Relaxed structures from a DFT study of S substituting for Ni at the (101) twin boundary in MnP-type NiSi

They can include metastable forms and reference structures, such as a clean host or a free molecule. Learned potentials proposed many of the starting structures, and made any amorphous part.

A slab (111 Ni, 1 S and 112 Si atoms), relaxed in r2SCAN with the first 40 atoms held:
224
Lattice="6.6893 7.5588 0 -6.6893 7.5588 0 0 0 38.27" pbc="T T F"
Ni -0.835 4.032 16.086
Ni -0.835 11.591 16.086
Ni 2.51 3.987 16.232
Si -2.513 5.596 16.167
Si 0.843 5.596 16.166
Si 4.176 5.596 16.167
Ni 2.51 11.546 16.232
Si 0.843 13.155 16.166
Ni -5.717 7.916 16.297
Ni -2.641 7.917 16.297
Ni 0.972 7.916 16.297
Ni 4.048 7.916 16.297
Ni -2.233 2.606 17.647
Ni 0.563 2.605 17.648
Ni -2.233 10.165 17.647
Ni 0.563 10.163 17.648
Si -0.835 8.24 17.679
Si 5.854 8.24 17.679
Si -4.179 8.942 17.774
Si 2.51 8.942 17.774
Si -4.178 5.164 18.203
Si 2.511 5.164 18.203
Si -0.835 4.461 18.295
Ni -2.232 6.383 18.331
Ni 0.562 6.382 18.329
Ni 4.457 6.383 18.331
Si -0.835 12.02 18.295
Ni 0.562 13.941 18.329
Ni -2.638 4.144 19.686
Ni 0.971 4.143 19.681
Ni -2.638 11.704 19.686
Ni 0.971 11.702 19.681
Si 0.845 1.825 19.814
Ni -4.18 7.777 19.752
Ni 2.509 7.777 19.752
Si -2.514 9.383 19.81
Si 0.845 9.383 19.814
Si 4.175 9.383 19.81
Ni -0.833 7.823 19.89
Ni 5.856 7.823 19.89
Si -4.774 5.623 6.279
Si -0.235 5.623 6.279
Ni 2.495 3.397 6.524
Ni -0.814 3.531 6.461
Ni -6.216 7.256 6.491
Ni 1.202 7.259 6.494
Ni -0.822 10.955 6.521
Ni 2.493 11.09 6.463
Si 2.716 5.601 6.56
Ni 4.181 7.301 6.604
Si -1.042 13.159 6.561
Si -4.624 8.782 6.666
Si -0.394 8.782 6.669
Ni -2.505 5.437 6.771
S -2.507 7.651 6.861
Si -0.926 1.377 7.098
Si 2.603 8.937 7.102
Si 0.805 3.196 7.915
Si -2.505 3.251 7.865
Si -2.507 10.847 7.903
Si 0.869 10.756 7.912
Si 0.884 6.316 8.533
Si 0.789 13.873 8.53
Si 4.183 6.288 8.627
Ni -4.175 4.834 8.719
Ni -0.838 4.833 8.723
Ni 0.791 1.006 8.771
Ni 2.506 4.703 8.793
Si -2.507 6.523 8.824
Ni 0.877 8.565 8.772
Ni 4.187 8.573 8.829
Ni -0.831 12.26 8.792
Ni 0.824 3.238 10.192
Ni -2.507 3.257 10.17
Ni 2.507 6.933 10.177
Ni 5.858 6.931 10.182
Ni -4.293 6.954 10.166
Ni -0.726 6.952 10.175
Si -4.18 9.19 10.231
Si -0.837 9.186 10.243
Ni -2.508 10.732 10.158
Ni 0.849 10.797 10.19
Si -0.841 1.645 10.335
Si 2.516 9.21 10.32
Si -0.822 4.747 10.968
Si 2.51 4.724 11.016
Si -4.192 4.753 10.96
Si -0.833 12.277 11.019
Si 4.185 6.631 11.726
Si -2.506 6.69 11.657
Si 0.874 6.629 11.756
Si 0.798 14.19 11.756
Si -2.504 9.721 12.245
Si 0.833 2.174 12.274
Si 0.841 9.733 12.272
Si 4.185 9.775 12.284
Ni -4.183 8.162 12.428
Ni -2.515 4.474 12.521
Ni -0.828 8.157 12.468
Ni 2.535 8.171 12.457
Ni 5.832 8.169 12.5
Ni 0.835 4.425 12.569
Ni -2.511 11.975 12.554
Ni 0.855 11.985 12.568
Ni -0.841 10.338 13.837
Ni -4.174 10.374 13.842
Ni -0.833 2.796 13.851
Ni 2.508 10.391 13.856
Ni -5.869 6.648 13.998
Ni -2.504 6.649 13.954
Ni 0.84 6.647 13.998
Ni 4.185 6.645 13.99
Si -0.843 5.085 14.113
Si -0.84 12.628 14.112
Si -4.176 5.083 14.174
Si 2.513 5.066 14.174
Si -4.177 8.178 14.664
Si 2.512 8.194 14.681
Si -0.839 8.143 14.787
Si 5.85 8.157 14.806
Si 0.841 2.524 15.402
Si -2.506 10.077 15.402
Si 0.829 10.082 15.402
Si 4.184 10.085 15.404
Si -2.505 6.31 20.572
Si 0.834 6.307 20.57
Si 4.185 6.311 20.572
Si 0.833 13.866 20.57
Si -0.834 4.371 21.178
Si -0.834 11.931 21.178
Si 2.508 4.408 21.303
Si 2.508 11.967 21.302
Si -4.179 8.863 21.81
Si 2.51 8.863 21.81
Si -0.835 1.306 21.868
Si -0.835 8.864 21.868
Ni -2.504 2.869 22.01
Ni 0.832 2.871 22.004
Ni -2.504 10.428 22.01
Ni 0.832 10.429 22.004
Ni -4.183 6.612 22.123
Ni -0.834 6.577 22.128
Ni 2.506 6.612 22.123
Ni -0.834 14.136 22.129
Ni -5.845 8.218 23.443
Ni -2.512 8.216 23.439
Ni 0.844 8.218 23.443
Ni 4.177 8.216 23.439
Ni -0.828 4.377 23.489
Ni 2.505 4.377 23.531
Ni -0.828 11.935 23.49
Ni 2.505 11.936 23.531
Si -2.505 5.95 23.669
Si 4.184 5.95 23.669
Si 0.837 5.966 23.692
Si 0.837 13.525 23.692
Si -2.506 2.86 24.275
Si 0.835 2.861 24.274
Si -2.506 10.419 24.275
Si 0.835 10.42 24.274
Si -0.828 0.938 25.005
Si -4.185 8.503 25.011
Si -0.828 8.497 25.006
Si 2.504 8.503 25.01
Si -4.188 5.413 25.646
Si -0.829 5.405 25.632
Si 2.501 5.413 25.646
Si -0.829 12.964 25.632
Ni -0.837 3.15 25.838
Ni 2.509 3.154 25.844
Ni -5.855 6.988 25.839
Ni -2.508 6.994 25.758
Ni 0.834 6.988 25.839
Ni 4.182 6.994 25.758
Ni -0.837 10.709 25.838
Ni 2.509 10.713 25.843
Ni -2.505 4.74 27.178
Ni 4.184 4.74 27.178
Ni 0.837 4.794 27.214
Ni 0.837 12.353 27.214
Ni -4.193 8.472 27.277
Ni -0.82 8.472 27.276
Ni 2.496 8.472 27.276
Ni 5.869 8.472 27.276
Si 0.837 2.508 27.406
Si -2.507 10.056 27.444
Si 0.837 10.066 27.406
Si 4.182 10.056 27.443
Si -2.506 6.923 27.982
Si 4.183 6.923 27.981
Si -5.852 6.98 28.2
Si 0.837 6.98 28.2
Si -4.161 5.038 28.79
Si -0.853 5.038 28.791
Si 2.528 5.038 28.79
Si -0.852 12.596 28.791
Si -0.847 1.981 29.341
Si -4.171 9.539 29.348
Si -0.846 9.541 29.344
Si 2.519 9.539 29.346
Ni 0.837 3.504 29.449
Ni 0.838 11.063 29.449
Ni -2.508 3.542 29.618
Ni -2.508 11.101 29.618
Ni -3.93 7.231 29.694
Ni -1.085 7.232 29.694
Ni 2.76 7.231 29.693
Ni 5.604 7.232 29.694
Ni -0.412 5.07 30.996
Ni 2.09 5.071 30.994
Si -2.506 5.745 30.985
Si 4.183 5.746 30.986
Ni -0.413 12.629 30.995
Ni 2.089 12.63 30.995
Si -5.853 7.018 31.051
Si 0.838 7.018 31.051
Si -2.505 8.935 31.166
Si 4.185 8.932 31.166
Ni -0.339 1.404 31.417
Ni -4.668 8.955 31.428
Ni -0.34 8.96 31.42
Ni 2.021 8.957 31.425
Si 0.845 3.3 31.796
Si 0.841 10.858 31.796

A slab (112 Ni and 112 Si atoms), relaxed in r2SCAN with the first 40 atoms held:
224
Lattice="6.6893 7.5588 0 -6.6893 7.5588 0 0 0 38.27" pbc="T T F"
Ni -0.835 4.032 16.086
Ni -0.835 11.591 16.086
Ni 2.51 3.987 16.232
Si -2.513 5.596 16.167
Si 0.843 5.596 16.166
Si 4.176 5.596 16.167
Ni 2.51 11.546 16.232
Si 0.843 13.155 16.166
Ni -5.717 7.916 16.297
Ni -2.641 7.917 16.297
Ni 0.972 7.916 16.297
Ni 4.048 7.916 16.297
Ni -2.233 2.606 17.647
Ni 0.563 2.605 17.648
Ni -2.233 10.165 17.647
Ni 0.563 10.163 17.648
Si -0.835 8.24 17.679
Si 5.854 8.24 17.679
Si -4.179 8.942 17.774
Si 2.51 8.942 17.774
Si -4.178 5.164 18.203
Si 2.511 5.164 18.203
Si -0.835 4.461 18.295
Ni -2.232 6.383 18.331
Ni 0.562 6.382 18.329
Ni 4.457 6.383 18.331
Si -0.835 12.02 18.295
Ni 0.562 13.941 18.329
Ni -2.638 4.144 19.686
Ni 0.971 4.143 19.681
Ni -2.638 11.704 19.686
Ni 0.971 11.702 19.681
Si 0.845 1.825 19.814
Ni -4.18 7.777 19.752
Ni 2.509 7.777 19.752
Si -2.514 9.383 19.81
Si 0.845 9.383 19.814
Si 4.175 9.383 19.81
Ni -0.833 7.823 19.89
Ni 5.856 7.823 19.89
Ni -0.86 3.648 6.445
Si -4.668 5.843 6.393
Si -0.338 5.838 6.392
Ni 1.423 7.168 6.514
Ni 2.536 11.208 6.45
Ni 0.251 14.72 6.505
Ni 2.702 3.171 6.571
Si 2.812 5.405 6.556
Ni 4.181 7.237 6.582
Ni -1.035 10.726 6.569
Si -1.142 12.961 6.556
Si -4.802 8.643 6.716
Si -0.229 8.636 6.72
Si -1.019 1.437 6.937
Ni -2.504 5.59 6.873
Ni -2.513 8.552 6.938
Si 2.697 8.997 6.949
Si 0.82 3.194 7.826
Si 0.849 10.751 7.822
Si -2.504 3.33 7.881
Si -2.51 10.463 8.143
Si 4.183 6.245 8.615
Si 0.978 6.269 8.573
Si -2.508 6.93 8.645
Si 0.69 13.825 8.567
Ni 0.636 0.992 8.749
Ni -4.202 4.882 8.679
Ni -0.814 4.879 8.684
Ni 1.021 8.553 8.749
Ni 2.566 4.587 8.798
Ni 4.194 8.575 8.786
Ni -0.894 12.142 8.796
Ni -4.303 6.968 10.132
Ni -0.721 6.967 10.141
Ni 0.78 3.223 10.153
Ni -2.506 3.285 10.164
Ni 2.56 6.915 10.181
Ni 5.805 6.911 10.188
Ni 0.888 10.78 10.151
Si -4.25 9.186 10.262
Si -0.775 9.183 10.277
Si 2.565 9.205 10.331
Ni -2.511 10.706 10.296
Si -0.89 1.639 10.352
Si -4.188 4.78 10.923
Si -0.828 4.776 10.933
Si 2.503 4.705 11.026
Si -0.828 12.256 11.028
Si -2.508 6.701 11.605
Si 0.886 6.632 11.739
Si 0.784 14.192 11.74
Si 4.184 6.601 11.76
Si 0.815 2.179 12.266
Si -2.505 9.674 12.309
Si 0.858 9.737 12.264
Si 4.183 9.789 12.29
Ni -4.21 8.149 12.431
Ni -2.517 4.491 12.502
Ni -0.804 8.146 12.472
Ni 2.544 8.171 12.461
Ni 5.821 8.168 12.506
Ni 0.814 4.429 12.553
Ni -2.511 11.953 12.577
Ni 0.875 11.988 12.551
Ni -0.826 10.333 13.842
Ni -4.19 10.369 13.846
Ni -0.836 2.799 13.851
Ni -2.505 6.651 13.931
Ni 2.509 10.395 13.856
Ni -5.871 6.648 13.993
Ni 0.842 6.646 13.993
Ni 4.185 6.636 14.004
Si -0.848 5.09 14.111
Si -0.829 12.622 14.109
Si -4.172 5.089 14.171
Si 2.503 5.06 14.173
Si -4.18 8.172 14.665
Si 2.512 8.192 14.683
Si -0.836 8.138 14.789
Si 5.85 8.155 14.81
Si 0.837 2.522 15.406
Si -2.506 10.077 15.399
Si 0.833 10.08 15.407
Si 4.183 10.085 15.405
Si -2.505 6.311 20.572
Si 0.834 6.307 20.57
Si 4.185 6.31 20.572
Si 0.833 13.866 20.57
Si -0.834 4.372 21.178
Si -0.834 11.931 21.178
Si 2.508 4.408 21.303
Si 2.508 11.967 21.302
Si -4.18 8.863 21.81
Si 2.51 8.863 21.81
Si -0.835 1.306 21.867
Si -0.836 8.865 21.867
Ni -2.504 2.869 22.01
Ni 0.832 2.871 22.004
Ni -2.504 10.428 22.01
Ni 0.832 10.429 22.004
Ni -4.183 6.613 22.123
Ni -0.834 6.577 22.128
Ni 2.506 6.612 22.123
Ni -0.834 14.136 22.129
Ni -5.846 8.218 23.443
Ni -2.513 8.216 23.438
Ni 0.844 8.218 23.443
Ni 4.177 8.216 23.439
Ni -0.828 4.377 23.489
Ni 2.505 4.378 23.531
Ni -0.828 11.936 23.49
Ni 2.505 11.936 23.531
Si -2.505 5.95 23.668
Si 0.837 5.966 23.692
Si 4.184 5.95 23.669
Si 0.837 13.525 23.692
Si -2.506 2.86 24.275
Si 0.835 2.861 24.273
Si -2.506 10.419 24.275
Si 0.835 10.42 24.273
Si -0.828 0.939 25.005
Si -4.186 8.503 25.01
Si -0.828 8.497 25.005
Si 2.504 8.503 25.01
Si -4.188 5.414 25.646
Si -0.829 5.405 25.632
Si 2.501 5.414 25.646
Si -0.829 12.964 25.632
Ni -0.836 3.151 25.838
Ni 2.509 3.154 25.843
Ni -5.855 6.988 25.838
Ni -2.508 6.994 25.758
Ni 0.834 6.988 25.838
Ni 4.182 6.994 25.758
Ni -0.836 10.71 25.838
Ni 2.509 10.713 25.843
Ni -2.505 4.741 27.178
Ni 4.184 4.74 27.178
Ni 0.836 4.794 27.215
Ni 0.837 12.353 27.215
Ni -4.194 8.472 27.276
Ni -0.82 8.472 27.275
Ni 2.496 8.472 27.276
Ni 5.869 8.472 27.275
Si 0.837 2.508 27.406
Si -2.508 10.056 27.442
Si 0.837 10.067 27.406
Si 4.182 10.056 27.442
Si -2.506 6.924 27.981
Si 4.183 6.924 27.981
Si -5.853 6.98 28.199
Si 0.837 6.98 28.199
Si -4.162 5.038 28.79
Si -0.852 5.038 28.792
Si 2.527 5.038 28.79
Si -0.852 12.597 28.792
Si -0.848 1.982 29.339
Si -4.17 9.54 29.345
Si -0.848 9.541 29.339
Si 2.52 9.539 29.345
Ni 0.837 3.503 29.451
Ni 0.838 11.062 29.451
Ni -2.509 3.543 29.617
Ni -2.509 11.102 29.617
Ni -3.929 7.232 29.693
Ni -1.085 7.233 29.694
Ni 2.76 7.232 29.693
Ni 5.604 7.233 29.694
Ni -0.412 5.072 30.997
Ni 2.09 5.074 30.994
Si -2.506 5.746 30.987
Si 4.183 5.746 30.987
Ni -0.412 12.631 30.996
Ni 2.09 12.633 30.995
Si -5.852 7.022 31.052
Si 0.838 7.022 31.052
Si -2.504 8.926 31.165
Si 4.186 8.924 31.165
Ni -0.338 1.409 31.414
Ni -4.668 8.961 31.424
Ni -0.338 8.968 31.414
Ni 2.021 8.961 31.424
Si 0.845 3.305 31.8
Si 0.845 10.864 31.8

A slab (111 Ni, 1 S and 112 Si atoms), relaxed in r2SCAN with the first 40 atoms held:
224
Lattice="6.6893 7.5588 0 -6.6893 7.5588 0 0 0 38.27" pbc="T T F"
Ni -0.835 4.032 16.086
Ni -0.835 11.591 16.086
Ni 2.51 3.987 16.232
Si -2.513 5.596 16.167
Si 0.843 5.596 16.166
Si 4.176 5.596 16.167
Ni 2.51 11.546 16.232
Si 0.843 13.155 16.166
Ni -5.717 7.916 16.297
Ni -2.641 7.917 16.297
Ni 0.972 7.916 16.297
Ni 4.048 7.916 16.297
Ni -2.233 2.606 17.647
Ni 0.563 2.605 17.648
Ni -2.233 10.165 17.647
Ni 0.563 10.163 17.648
Si -0.835 8.24 17.679
Si 5.854 8.24 17.679
Si -4.179 8.942 17.774
Si 2.51 8.942 17.774
Si -4.178 5.164 18.203
Si 2.511 5.164 18.203
Si -0.835 4.461 18.295
Ni -2.232 6.383 18.331
Ni 0.562 6.382 18.329
Ni 4.457 6.383 18.331
Si -0.835 12.02 18.295
Ni 0.562 13.941 18.329
Ni -2.638 4.144 19.686
Ni 0.971 4.143 19.681
Ni -2.638 11.704 19.686
Ni 0.971 11.702 19.681
Si 0.845 1.825 19.814
Ni -4.18 7.777 19.752
Ni 2.509 7.777 19.752
Si -2.514 9.383 19.81
Si 0.845 9.383 19.814
Si 4.175 9.383 19.81
Ni -0.833 7.823 19.89
Ni 5.856 7.823 19.89
Ni -0.836 3.483 6.493
Ni 2.509 3.48 6.497
Si -4.18 5.721 6.548
Si 2.511 5.721 6.549
Ni -5.849 7.279 6.548
Ni -2.512 7.28 6.549
Ni 0.841 7.279 6.548
Ni 4.179 7.279 6.549
Ni -0.835 11.04 6.493
Ni 2.509 11.039 6.496
Si -0.836 5.725 6.551
Si -0.835 13.283 6.551
Si -0.835 1.274 7.085
Si -4.181 8.832 7.094
Si -0.836 8.832 7.086
Si 2.51 8.832 7.094
Si -2.506 3.148 7.88
Si 0.835 3.147 7.88
Si -2.506 10.707 7.88
Si 0.835 10.706 7.88
Si -2.506 6.268 8.539
Si 0.837 6.268 8.538
Si 4.184 6.268 8.539
Si 0.837 13.827 8.539
Ni -0.835 4.716 8.748
Ni 2.51 4.717 8.748
Ni -0.835 12.275 8.749
Ni 2.51 12.276 8.748
Ni 0.831 0.974 8.788
Ni -2.503 8.533 8.788
Ni 0.832 8.533 8.789
Ni 4.187 8.533 8.788
Ni -4.18 6.922 10.15
Ni 2.509 6.922 10.15
Ni -2.508 3.211 10.178
Ni 0.836 3.211 10.178
Ni -0.835 6.919 10.156
Ni 5.854 6.919 10.156
Ni -2.508 10.77 10.178
Ni 0.836 10.77 10.178
Si -0.837 1.619 10.32
Si -4.181 9.183 10.303
Si -0.837 9.178 10.319
Si 2.508 9.183 10.303
Si -0.834 4.714 10.988
Si 2.511 4.719 10.983
Si -0.834 12.272 10.988
Si 2.511 12.278 10.983
Si -5.854 6.637 11.704
Si -2.505 6.638 11.705
Si 0.835 6.638 11.704
Si 4.184 6.638 11.705
Si 0.837 2.176 12.283
Si -2.505 9.734 12.283
Si 0.837 9.735 12.283
Si 4.184 9.734 12.283
Ni -4.18 8.157 12.445
Ni 2.51 8.157 12.446
Ni -0.834 8.156 12.488
Ni 5.856 8.156 12.488
Ni -2.512 4.43 12.55
Ni 0.845 4.431 12.551
Ni -2.512 11.989 12.551
Ni 0.845 11.99 12.551
Ni -0.836 2.787 13.849
Ni -0.836 10.346 13.848
Ni -4.18 10.383 13.854
Ni 2.509 10.383 13.854
Ni -5.858 6.643 13.975
Ni -2.504 6.643 13.975
Ni 0.832 6.643 13.975
Ni 4.186 6.643 13.975
Si -0.836 5.077 14.112
Si -0.835 12.636 14.112
Si -4.18 5.074 14.173
Si 2.509 5.074 14.173
Si -4.18 8.181 14.673
Si 2.51 8.181 14.674
Si -0.835 8.145 14.798
Si 5.854 8.145 14.798
Si 0.834 2.522 15.405
Si -2.506 10.081 15.405
Si 0.834 10.081 15.405
Si 4.183 10.08 15.405
Si -2.503 6.311 20.573
Si 0.838 6.306 20.567
Si 4.183 6.309 20.57
Si 0.83 13.867 20.57
Si -0.832 4.371 21.177
Si -0.834 11.932 21.18
Si 2.508 4.405 21.304
Si 2.507 11.97 21.302
Si -4.183 8.864 21.811
Si 2.513 8.862 21.81
Si -0.844 1.306 21.869
Si -0.826 8.863 21.866
Ni -2.506 2.872 22.013
Ni 0.829 2.868 22.009
Ni -2.5 10.427 22.003
Ni 0.835 10.429 22.009
Ni -4.187 6.615 22.12
Ni -0.825 6.575 22.124
Ni 2.51 6.609 22.124
Ni -0.841 14.136 22.131
Ni -5.864 8.219 23.442
Ni -2.5 8.212 23.421
Ni 0.859 8.217 23.446
Ni 4.169 8.218 23.448
Ni -0.824 4.371 23.487
Ni 2.51 4.37 23.534
Ni -0.834 11.937 23.493
Ni 2.503 11.939 23.529
Si -2.5 5.944 23.653
Si 0.842 5.96 23.689
Si 4.179 5.957 23.685
Si 0.834 13.525 23.69
Si -2.512 2.865 24.283
Si 0.832 2.858 24.283
Si -2.498 10.409 24.265
Si 0.841 10.422 24.278
Si -4.179 8.495 24.974
Si -0.819 8.494 24.997
Si 2.507 8.508 25.038
Si 5.843 8.493 25.023
Si -4.195 5.416 25.644
Si -0.823 5.393 25.629
Si 2.51 5.399 25.646
Si -0.837 12.973 25.63
Ni -2.496 6.987 25.736
Ni -0.843 3.14 25.848
Ni 2.528 3.138 25.838
Ni -5.864 6.995 25.829
Ni 0.846 6.985 25.826
Ni 4.165 6.994 25.794
Ni -0.835 10.711 25.834
Ni 2.504 10.714 25.859
Ni -2.511 4.736 27.174
Ni 0.856 4.766 27.201
Ni 4.194 4.758 27.189
Ni -4.157 8.477 27.216
Ni 0.812 12.352 27.213
Ni -0.79 8.482 27.266
Ni 2.488 8.485 27.324
Ni 5.819 8.484 27.299
Si 0.823 2.477 27.394
Si 0.842 10.08 27.424
Si -2.447 10.071 27.453
Si 4.152 10.066 27.487
Si -2.47 6.94 27.943
Si 4.153 6.93 28.052
Si -5.86 7.014 28.164
Si 0.845 6.969 28.157
Si -0.834 5.032 28.737
Si -4.18 5.096 28.73
Si 2.525 5.021 28.795
Si -0.847 12.626 28.813
Si -4.108 9.57 29.218
Si -0.86 1.983 29.415
Ni 0.853 3.471 29.443
Si -0.843 9.505 29.445
Si 2.464 9.52 29.499
Ni 0.798 11.079 29.465
Ni -2.541 3.6 29.576
Ni -0.967 7.246 29.606
Ni -3.97 7.303 29.559
Ni -2.468 11.139 29.641
Ni 2.616 7.193 29.704
Ni 5.678 7.227 29.675
Ni -0.505 5.049 30.925
Ni -4.454 5.239 30.915
Si 4.198 5.766 30.891
Ni 2.09 4.974 31.004
Si -5.786 7.122 31.03
Ni -0.308 12.676 31.021
Si -2.462 8.568 31.136
Si -2.439 6.134 31.205
Si 0.803 6.882 31.212
Ni -4.677 9.152 31.254
Si 4.169 9.645 31.356
Ni -0.432 1.361 31.522
Si 1.339 10.951 31.64
Ni 2.115 8.895 31.661
Si 0.635 3.299 31.784
S 0.667 7.968 32.993

A slab (111 Ni, 1 S and 112 Si atoms), relaxed in r2SCAN with the first 40 atoms held:
224
Lattice="6.6893 7.5588 0 -6.6893 7.5588 0 0 0 38.27" pbc="T T F"
Ni -0.835 4.032 16.086
Ni -0.835 11.591 16.086
Ni 2.51 3.987 16.232
Si -2.513 5.596 16.167
Si 0.843 5.596 16.166
Si 4.176 5.596 16.167
Ni 2.51 11.546 16.232
Si 0.843 13.155 16.166
Ni -5.717 7.916 16.297
Ni -2.641 7.917 16.297
Ni 0.972 7.916 16.297
Ni 4.048 7.916 16.297
Ni -2.233 2.606 17.647
Ni 0.563 2.605 17.648
Ni -2.233 10.165 17.647
Ni 0.563 10.163 17.648
Si -0.835 8.24 17.679
Si 5.854 8.24 17.679
Si -4.179 8.942 17.774
Si 2.51 8.942 17.774
Si -4.178 5.164 18.203
Si 2.511 5.164 18.203
Si -0.835 4.461 18.295
Ni -2.232 6.383 18.331
Ni 0.562 6.382 18.329
Ni 4.457 6.383 18.331
Si -0.835 12.02 18.295
Ni 0.562 13.941 18.329
Ni -2.638 4.144 19.686
Ni 0.971 4.143 19.681
Ni -2.638 11.704 19.686
Ni 0.971 11.702 19.681
Si 0.845 1.825 19.814
Ni -4.18 7.777 19.752
Ni 2.509 7.777 19.752
Si -2.514 9.383 19.81
Si 0.845 9.383 19.814
Si 4.175 9.383 19.81
Ni -0.833 7.823 19.89
Ni 5.856 7.823 19.89
S 4.173 4.784 5.135
Ni -0.821 3.402 6.49
Ni 2.748 3.521 6.458
Ni -2.507 7.2 6.51
Ni 2.489 10.964 6.493
Ni -1.073 11.087 6.455
Si -4.202 5.662 6.565
Si -0.813 5.659 6.564
Si 2.593 5.821 6.591
Ni -5.874 7.241 6.579
Ni 0.86 7.236 6.576
Si -0.914 13.38 6.596
Si -4.115 8.819 7.016
Si -0.897 8.821 7.005
Si -0.769 1.223 7.177
Si 2.433 8.783 7.176
Si -2.51 3.082 7.844
Si 0.964 3.181 7.804
Si 0.706 10.741 7.807
Si -2.504 10.653 8.053
Si 4.181 6.39 8.418
Si -2.505 6.2 8.509
Si 0.769 6.249 8.595
Si 0.902 13.811 8.597
Ni -0.84 4.647 8.74
Ni 2.539 4.764 8.739
Ni 2.514 12.21 8.741
Ni -0.865 12.323 8.743
Ni -5.737 8.537 8.765
Ni -2.497 8.475 8.794
Ni 0.708 8.536 8.766
Ni 4.18 8.558 8.798
Ni 0.882 3.2 10.143
Ni 2.489 6.942 10.13
Ni 5.868 6.94 10.136
Ni 0.787 10.761 10.147
Ni -2.51 3.174 10.171
Ni -4.122 6.897 10.161
Ni -0.89 6.893 10.168
Si -0.791 1.633 10.294
Si -4.146 9.165 10.335
Si 2.458 9.197 10.282
Ni -2.508 10.795 10.255
Si -0.869 9.158 10.357
Si -0.83 4.677 10.98
Si 2.508 4.75 10.98
Si 2.508 12.243 10.976
Si -0.833 12.305 10.986
Si -5.828 6.636 11.69
Si -2.505 6.604 11.743
Si 0.808 6.636 11.694
Si 4.182 6.663 11.686
Si 0.851 2.184 12.272
Si -2.506 9.734 12.328
Si 0.822 9.743 12.276
Si 4.183 9.711 12.269
Ni 2.49 8.155 12.429
Ni 0.853 4.435 12.546
Ni -4.177 8.152 12.462
Ni -0.838 8.15 12.508
Ni 5.875 8.154 12.467
Ni 0.836 11.995 12.545
Ni -2.511 4.401 12.553
Ni -2.513 12.008 12.553
Ni -0.835 2.781 13.84
Ni 2.507 10.378 13.845
Ni 2.503 2.829 13.863
Ni -0.831 10.351 13.858
Ni -5.854 6.643 13.972
Ni -2.504 6.639 13.992
Ni 0.828 6.643 13.974
Ni 4.186 6.647 13.961
Si -0.834 5.071 14.108
Si -0.835 12.643 14.115
Si -4.181 5.068 14.169
Si 2.509 5.081 14.176
Si -4.181 8.184 14.682
Si 2.508 8.177 14.665
Si -0.834 8.147 14.81
Si 5.856 8.142 14.788
Si 0.828 2.521 15.407
Si -2.507 10.084 15.408
Si 0.841 10.081 15.408
Si 4.183 10.078 15.4
Si -2.505 6.31 20.572
Si 0.833 6.307 20.57
Si 4.184 6.311 20.572
Si 0.834 13.866 20.57
Si -0.834 4.372 21.178
Si -0.834 11.931 21.178
Si 2.508 4.409 21.302
Si 2.508 11.967 21.302
Si -4.179 8.863 21.81
Si 2.509 8.863 21.81
Si -0.835 1.306 21.868
Si -0.836 8.865 21.868
Ni -2.504 2.869 22.01
Ni 0.832 2.87 22.004
Ni -2.504 10.428 22.01
Ni 0.832 10.429 22.004
Ni -4.183 6.613 22.123
Ni -0.834 6.577 22.128
Ni 2.506 6.613 22.123
Ni -0.834 14.136 22.128
Ni -5.845 8.218 23.443
Ni -2.513 8.216 23.439
Ni 0.844 8.218 23.443
Ni 4.176 8.217 23.439
Ni -0.828 4.377 23.49
Ni 2.505 4.378 23.531
Ni -0.828 11.936 23.489
Ni 2.505 11.937 23.531
Si -2.505 5.95 23.669
Si 0.837 5.966 23.692
Si 4.184 5.95 23.668
Si 0.837 13.525 23.692
Si -2.506 2.861 24.275
Si 0.835 2.861 24.274
Si -2.506 10.419 24.275
Si 0.834 10.42 24.274
Si -0.828 0.939 25.004
Si -4.186 8.504 25.011
Si -0.828 8.498 25.005
Si 2.504 8.504 25.011
Si -4.188 5.414 25.646
Si -0.829 5.406 25.632
Si 2.501 5.414 25.646
Si -0.829 12.965 25.632
Ni -0.836 3.151 25.837
Ni 2.509 3.155 25.844
Ni -5.855 6.988 25.838
Ni -2.508 6.995 25.758
Ni 0.834 6.988 25.838
Ni 4.182 6.995 25.758
Ni -0.837 10.71 25.838
Ni 2.509 10.713 25.844
Ni -2.505 4.741 27.177
Ni 4.184 4.741 27.177
Ni 0.837 4.795 27.214
Ni 0.837 12.353 27.214
Ni -4.194 8.473 27.278
Ni -0.821 8.473 27.275
Ni 2.496 8.473 27.277
Ni 5.869 8.473 27.274
Si 0.838 2.508 27.406
Si -2.508 10.057 27.444
Si 0.838 10.067 27.406
Si 4.181 10.057 27.443
Si -2.505 6.924 27.981
Si 4.184 6.924 27.981
Si -5.852 6.981 28.199
Si 0.837 6.981 28.199
Si -4.161 5.039 28.789
Si -0.852 5.039 28.791
Si 2.528 5.039 28.789
Si -0.852 12.597 28.791
Si -0.848 1.983 29.337
Si -0.847 9.542 29.338
Ni 0.837 3.505 29.449
Si -4.172 9.54 29.351
Si 2.518 9.54 29.35
Ni 0.837 11.064 29.449
Ni -2.509 3.543 29.617
Ni -2.509 11.102 29.617
Ni -3.928 7.232 29.693
Ni -1.084 7.233 29.694
Ni 2.761 7.232 29.693
Ni 5.605 7.233 29.693
Ni -0.41 5.069 30.996
Ni 2.092 5.074 30.993
Si -2.504 5.746 30.986
Si 4.186 5.747 30.986
Ni -0.41 12.628 30.996
Ni 2.092 12.632 30.993
Si -5.852 7.019 31.051
Si 0.838 7.019 31.051
Si -2.5 8.93 31.166
Si 4.189 8.929 31.165
Ni -0.334 1.41 31.411
Ni -4.663 8.951 31.432
Ni -0.334 8.968 31.412
Ni 2.026 8.953 31.431
Si 0.857 3.301 31.796
Si 0.855 10.86 31.796
